Relaxed structures from a DFT study of a vacancy of Zr in ZrSiO4 (I41/amd)

They can include metastable forms and reference structures, such as a clean host or a free molecule. Learned potentials proposed many of the starting structures, and made any amorphous part.

A periodic cell (O120Si30Zr29, charge -4), relaxed in r2SCAN:
179
Lattice="-9.9343 3.3114 -8.9818 3.3114 9.9343 8.9818 9.9343 -3.3114 -8.9818" pbc="T T T"
O -0.005 1.117 -16.078
O 1.342 3.315 -14.311
O 1.216 0.001 -13.875
Zr 3.307 0.022 -13.467
Si -0.001 3.311 -13.477
O -3.373 2.053 -12.999
O 3.37 2.068 -13.004
O 0 2.092 -12.355
O -0.001 4.53 -12.355
Zr -0.003 0.014 -11.978
Si -3.327 3.305 -11.983
Si 3.326 3.318 -11.983
O 2.089 0 -11.551
O 4.528 -0.021 -11.539
O 2.095 6.652 -11.533
O -4.531 3.311 -10.883
O -2.102 3.301 -10.905
O 2.101 3.321 -10.905
O 4.53 3.311 -10.883
Si 3.303 -0.001 -10.477
Zr -6.635 3.316 -10.485
Zr -0.001 3.311 -10.497
Si 3.315 6.67 -10.46
O 6.624 -1.216 -10.076
O 6.617 1.216 -10.08
O 0.002 1.22 -10.037
O -0.004 5.402 -10.037
O -3.316 1.205 -9.42
O 3.274 1.228 -9.42
O -3.275 5.395 -9.42
O 3.315 5.418 -9.42
O 3.311 7.866 -9.371
Si 0.006 -0.003 -8.975
Si 6.607 0.001 -8.981
Zr -3.313 3.303 -8.994
Zr 3.312 3.32 -8.994
Si -0.007 6.626 -8.975
O -7.814 3.286 -8.572
O -1.22 3.304 -8.555
O 1.218 3.319 -8.555
O -5.391 3.312 -8.547
O 5.39 3.311 -8.547
O 5.301 -0.001 -8.013
O 1.219 -0.001 -7.898
O 7.74 0.004 -7.873
O -1.22 6.623 -7.898
O 1.212 6.616 -7.905
O 5.408 6.618 -7.909
Zr 3.326 0.002 -7.478
Si -6.618 3.305 -7.483
Si -0.001 3.311 -7.484
Si 6.617 3.317 -7.483
Zr -3.327 6.62 -7.478
Zr 3.308 6.638 -7.491
O -3.312 2.092 -7.071
O 3.305 2.099 -7.064
O -3.306 4.524 -7.064
O 3.311 4.531 -7.071
O 3.312 8.613 -6.956
O 6.597 -2.121 -6.397
O 0.007 2.092 -6.414
O 6.596 2.119 -6.396
O -6.597 4.504 -6.396
O -0.008 4.53 -6.414
O 6.63 4.542 -6.415
O 0 8.702 -6.422
Zr 6.762 -0.002 -6.063
Zr -6.763 6.625 -6.063
Zr 0.008 -0.001 -5.975
Si -3.315 3.305 -5.994
Si 3.314 3.318 -5.994
Zr -0.009 6.624 -5.975
Zr 6.622 6.623 -5.982
Si 3.31 9.919 -5.988
O 4.554 -0.001 -5.598
O -4.555 6.623 -5.598
O 4.538 6.58 -5.552
O 2.106 -0.004 -5.548
O -2.107 6.627 -5.548
O 2.083 6.586 -5.549
O 8.591 -0.004 -5.329
O -4.527 3.292 -4.916
O -2.092 3.308 -4.932
O 2.091 3.314 -4.932
O 4.526 3.331 -4.916
O 8.718 3.31 -4.893
O -2.097 9.912 -4.912
O 2.094 9.928 -4.889
Si 3.358 -0.004 -4.509
Zr -0.001 3.311 -4.472
Zr 6.627 3.289 -4.485
Si -3.36 6.627 -4.509
Si 3.312 6.615 -4.492
Zr 0.004 9.946 -4.484
O 0.009 1.21 -4.064
O -0.01 5.413 -4.064
O 6.635 5.403 -4.063
O -0.001 7.842 -4.086
O 6.61 7.843 -4.063
O 6.563 1.244 -4.022
O -6.562 7.881 -4.017
O -3.312 1.222 -3.418
O 3.341 1.216 -3.436
O -3.342 5.406 -3.436
O 3.311 5.401 -3.418
O 9.913 5.406 -3.429
O -3.362 7.847 -3.432
O 3.332 7.84 -3.429
Zr -3.298 3.313 -2.991
Zr 3.297 3.309 -2.991
Zr 9.936 3.297 -2.996
Si -0.007 6.637 -2.986
Si 6.622 6.623 -2.994
Zr -3.312 9.934 -2.994
O -1.22 3.311 -2.613
O 1.219 3.312 -2.613
O 5.405 3.332 -2.558
O 7.844 3.311 -2.569
O -1.225 9.884 -2.555
O 1.216 9.905 -2.551
O -5.399 9.984 -2.555
O 1.258 -0.062 -1.97
O -1.259 6.684 -1.97
O 1.243 6.682 -1.965
O 5.402 6.61 -1.924
O 7.842 6.635 -1.924
Si -0.001 3.311 -1.492
Si 6.63 3.312 -1.495
Zr -3.301 6.618 -1.503
Zr 3.289 6.618 -1.502
Zr 9.956 6.627 -1.502
Si -0.005 9.887 -1.478
O 3.317 2.095 -1.098
O 3.31 4.527 -1.094
O 9.914 4.526 -1.071
O -3.335 8.719 -1.075
O 3.33 8.719 -1.071
O -3.289 11.149 -1.075
O 0.003 1.969 -0.658
O -0.004 4.654 -0.658
O 6.665 4.539 -0.435
O -0.001 8.691 -0.389
O 6.58 8.707 -0.435
Si 3.326 3.31 0.001
Zr 6.622 6.623 -0.005
Si -3.312 9.934 -0.001
Zr 0.001 0.14 0.076
Zr -0.002 6.483 0.076
O -2.122 6.648 0.41
O 2.118 6.65 0.409
O 4.542 6.615 0.428
O 8.703 6.63 0.428
O 11.126 6.596 0.409
O 4.632 3.312 0.969
O 2.194 3.307 1.109
O -2.097 9.939 1.072
O 2.099 9.94 1.077
Si 3.317 6.628 1.496
Si 9.928 6.617 1.496
Zr 0.002 9.919 1.491
O 6.627 5.408 1.922
O 0.004 5.505 1.886
O 6.617 7.837 1.922
O -0.001 7.944 2.026
O 3.336 5.432 2.585
O 3.31 7.855 2.56
O -3.32 12.015 2.566
Si 0 6.638 2.993
Si 6.622 6.623 2.996
O -1.228 9.977 3.43
O 1.227 9.971 3.433
O 1.216 6.629 4.093
O 5.407 6.645 4.07
Zr 3.306 6.611 4.498
Si -0.002 9.942 4.49
O 3.311 8.715 4.896
O 6.673 8.71 5.55
Si 3.317 9.919 5.996
O 2.067 9.875 7.017
